Relaxed structures from a DFT study of the gas-phase reaction HfCp2Cl2 + SiH3OSiOSiH3 → Hf(SiCl(OSiH3)2)Cp2Cl; second reactant: a molecular model of a twofold Si, surface modeled: silica

They can include metastable forms and fragments. Learned potentials proposed many of the starting structures.

A free molecule (10 C, 2 Cl, 16 H, 1 Hf, 2 O and 3 Si atoms, singlet), relaxed in ωB97X-D3(BJ):
34
pbc="F F F"
Hf 0.755 0.727 0.481
C 0.207 1.677 -1.762
H -0.715 1.409 -2.275
C 0.381 2.765 -0.873
H -0.392 3.469 -0.568
C 1.742 2.778 -0.453
H 2.204 3.507 0.212
C 2.407 1.709 -1.11
H 3.453 1.431 -0.982
C 1.462 1.021 -1.901
H 1.642 0.118 -2.484
C 0.309 2.267 2.374
H 0.676 3.292 2.323
C 1.012 1.156 2.908
H 2.022 1.171 3.32
C 0.177 0.016 2.799
H 0.437 -0.999 3.097
C -1.039 0.416 2.191
H -1.905 -0.216 2.008
C -0.953 1.81 1.92
H -1.733 2.409 1.452
Cl 2.278 -1.115 0.598
Si -0.651 -3.567 0.72
H 0.423 -3.883 -0.253
H -0.055 -3.388 2.07
H -1.623 -4.688 0.769
O -1.458 -2.205 0.288
Si -1.112 -0.849 -0.582
Cl -2.982 0.101 -0.753
O -0.77 -1.359 -2.113
Si -1.412 -2.488 -3.12
H -0.463 -2.683 -4.243
H -1.603 -3.779 -2.408
H -2.721 -2.03 -3.652

The reactants' complex (10 C, 2 Cl, 16 H, 1 Hf, 2 O and 3 Si atoms, singlet), relaxed in ωB97X-D3(BJ):
34
pbc="F F F"
Hf -0.982 1.041 0.698
C -3.138 0.968 -0.534
H -4.012 0.539 -0.045
C -2.751 2.327 -0.501
H -3.249 3.125 0.047
C -1.566 2.465 -1.275
H -0.998 3.384 -1.413
C -1.235 1.193 -1.796
H -0.371 0.96 -2.415
C -2.188 0.258 -1.321
H -2.19 -0.808 -1.545
C -0.187 -0.189 2.734
H 0.811 0.042 3.104
C -0.506 -1.175 1.761
H 0.203 -1.843 1.274
C -1.895 -1.12 1.518
H -2.446 -1.753 0.824
C -2.443 -0.093 2.341
H -3.492 0.194 2.404
C -1.387 0.456 3.109
H -1.475 1.276 3.82
Cl -0.669 3.17 1.769
Cl 1.335 0.781 -0.034
Si 3.467 -0.675 -3.091
H 3.573 -0.541 -4.565
H 3.854 0.603 -2.445
H 4.376 -1.758 -2.634
O 1.905 -1.045 -2.723
Si 0.985 -1.709 -1.527
O 2.082 -2.349 -0.469
Si 3.358 -2 0.505
H 4.125 -0.839 -0.008
H 4.243 -3.191 0.561
H 2.861 -1.697 1.872
